Relaxed crystal structures

SrIr2B2 (Fddd), relaxed in r2SCAN:
{"group": "Fddd", "origin": 2, "cell": {"a": 6.064, "b": 9.42, "c": 10.707}, "sites": [["Sr", "8a", 0.125, 0.125, 0.125], ["Ir", "16g", 0.125, 0.125, 0.4941], ["B", "16f", 0.125, 0.4512, 0.125]]}

Ce2Ru3Ir3B4 (P2/m), relaxed in r2SCAN:
{"group": "P2/m", "cell": {"a": 5.536, "b": 2.957, "c": 9.762, "beta": 90.58}, "sites": [["Ce", "2m", 0.244, 0, 0.2446], ["Ru", "1b", 0, 0.5, 0], ["Ru", "2n", 0.2534, 0.5, 0.7502], ["Ir", "1e", 0.5, 0.5, 0], ["Ir", "1f", 0, 0.5, 0.5], ["Ir", "1h", 0.5, 0.5, 0.5], ["B", "2m", 0.2442, 0, 0.9153], ["B", "2m", 0.2515, 0, 0.5894]]}

Ta2Ir3B5 (C2/m), relaxed in r2SCAN:
{"group": "C2/m", "cell": {"a": 8.315, "b": 3.337, "c": 15.226, "beta": 89.56}, "sites": [["Ta", "4i", 0.1451, 0, 0.0538], ["Ta", "4i", 0.1469, 0, 0.8424], ["Ir", "4i", 0.14, 0, 0.2447], ["Ir", "4i", 0.1445, 0, 0.4498], ["Ir", "4i", 0.1502, 0, 0.6572], ["B", "4i", 0.4364, 0, 0.0517], ["B", "4i", 0.4396, 0, 0.2597], ["B", "4i", 0.4258, 0, 0.4511], ["B", "4i", 0.4196, 0, 0.6448], ["B", "4i", 0.4412, 0, 0.8442]]}

Ce2Ru3Ir3B4 (P6/mmm), relaxed in r2SCAN:
{"group": "P6/mmm", "cell": {"a": 5.579, "c": 5.926}, "sites": [["Ce", "2e", 0, 0, 0.2428], ["Ru", "3f", 0.5, 0, 0], ["Ir", "3g", 0.5, 0, 0.5], ["B", "4h", "1/3", "2/3", 0.2487]]}
